Relaxed structures from a DFT study of the recoil ejection of Cl from the surface of Si(111), with one H on each top Si atom, then modified (H replaced by Cl: 5.2 per nm²)

They can include metastable forms, forms that only their symmetry keeps from distorting, and reference structures, such as a clean host or a free molecule. Many lattices were held, and may come from another functional. Learned potentials proposed many of the starting structures, and made any amorphous part.

A slab (6 Cl, 12 H and 54 Si atoms), relaxed in r2SCAN with the first 27 atoms held:
72
Lattice="11.531 0 0 -5.7655 9.9861 0 0 0 24.6" pbc="T T F"
H 1.922 1.11 2
H 5.765 1.11 2
H 9.609 1.11 2
H 0 4.438 2
H 3.844 4.438 2
H 7.687 4.438 2
H -1.922 7.767 2
H 1.922 7.767 2
H 5.766 7.767 2
Si 1.922 1.11 3.496
Si 5.765 1.11 3.496
Si 9.609 1.11 3.496
Si 0 4.438 3.496
Si 3.844 4.438 3.496
Si 7.687 4.438 3.496
Si -1.922 7.767 3.496
Si 1.922 7.767 3.496
Si 5.766 7.767 3.496
Si 0 0 4.28
Si 3.844 0 4.28
Si 7.687 0 4.28
Si -1.922 3.329 4.28
Si 1.922 3.329 4.28
Si 5.766 3.329 4.28
Si -3.844 6.657 4.28
Si 0 6.657 4.28
Si 3.844 6.657 4.28
Si -0.001 0.002 6.629
Si 3.843 0.001 6.629
Si 7.687 0.001 6.629
Si -1.923 3.329 6.629
Si 1.922 3.329 6.629
Si 5.765 3.33 6.629
Si -3.844 6.658 6.629
Si -0.001 6.659 6.629
Si 3.842 6.658 6.629
Si 0 2.22 7.415
Si 3.844 2.22 7.415
Si 7.686 2.22 7.415
Si -1.922 5.548 7.415
Si 1.921 5.548 7.415
Si 5.765 5.549 7.415
Si -3.845 8.877 7.415
Si 0 8.878 7.415
Si 3.844 8.877 7.415
Si -0.001 2.232 9.769
Si 3.853 2.214 9.769
Si 7.676 2.214 9.77
Si -1.912 5.543 9.769
Si 1.911 5.543 9.769
Si 5.765 5.561 9.769
Si -3.855 8.872 9.769
Si -0.001 8.89 9.769
Si 3.853 8.872 9.769
Si 1.921 1.11 10.52
Si 9.609 1.11 10.52
Si 3.843 4.439 10.52
Si 7.687 4.439 10.52
Si -1.922 7.768 10.519
Si 1.921 7.768 10.52
Si 5.765 1.11 10.568
Si -0.001 4.439 10.569
Si 5.765 7.768 10.568
H 5.764 1.111 12.057
H -0.001 4.44 12.057
H 5.765 7.768 12.057
Cl 1.922 1.111 12.589
Cl 9.609 1.111 12.589
Cl 3.843 4.44 12.589
Cl 7.687 4.44 12.589
Cl -1.923 7.769 12.589
Cl 1.922 7.769 12.589
